Crystal record: Hf6Si2P (P-62m)

The starting structure is a guess, made by putting other elements into a structure that a learned potential had relaxed, and scaling its cell.

Structure relaxed by r2SCAN in our DFT code. Relaxed separately: PBEsol (our DFT code) and the machine-learned potential PET-OMat-S.

Computing times, on virtual CPUs of a shared AMD EPYC server
Method | k-points | One run
r2SCAN (our DFT code) | 5×5×8 | 82 s on 1 CPU
r2SCAN (VASP) | 5×5×8 | not given
PBEsol (our DFT code) | 5×5×8 | 52 s on 1 CPU
r2SCAN+SOC (our DFT code) | 5×5×8 | 92 s on 2 CPUs
HSE06 (our DFT code) | 5×5×8 | 2 min on 8 CPUs
PET-OMat-S | n/a | under 1 s on 1 CPU
One run is the wall time to compute the 9-atom cell from scratch, at fixed geometry with those k-points, plus any analysis of its bands, orbitals and charges, which differs between methods.

The formation energy's elemental references include orthorhombic P. The density of states is a broadened average over interpolated bands, and can be 20% or more from the value at the Fermi level itself.

data_Hf6Si2P
_symmetry_space_group_name_H-M 'P-62m'
_symmetry_Int_Tables_number 189
_cell_length_a 7.206
_cell_length_b 7.206
_cell_length_c 3.692
_cell_angle_alpha 90
_cell_angle_beta 90
_cell_angle_gamma 120
loop_
_atom_site_label
_atom_site_fract_x
_atom_site_fract_y
_atom_site_fract_z
Si1 0.3333 0.6667 0
P1 0 0 0.5
Hf1 0 0.7455 0
Hf2 0 0.4042 0.5

Property | Method and value
Formation energy (eV/atom) | r2SCAN gives −0.852, PBEsol gives −0.861, PET-OMat-S gives −0.756
Volume per atom (Å³) | r2SCAN gives 18.44, PBEsol gives 18.07, PET-OMat-S gives 18.59
Bulk modulus (GPa) | PBEsol gives 154, PET-OMat-S gives 142
Density of states at E_F (states/eV per atom) | r2SCAN gives 0.25, PBEsol gives 0.27
Shear modulus (GPa) | PBEsol gives 91, PET-OMat-S gives 70
Debye temperature from elasticity (K) | PBEsol gives 349, PET-OMat-S gives 310
Highest phonon at Γ (cm⁻¹) | PBEsol gives 407, PET-OMat-S gives 386

It has no band gap in r2SCAN, and the states at the Fermi level are mainly Hf d. It has none in HSE06 either.

At 0 K, PBEsol finds no imaginary vibration at the zone centre.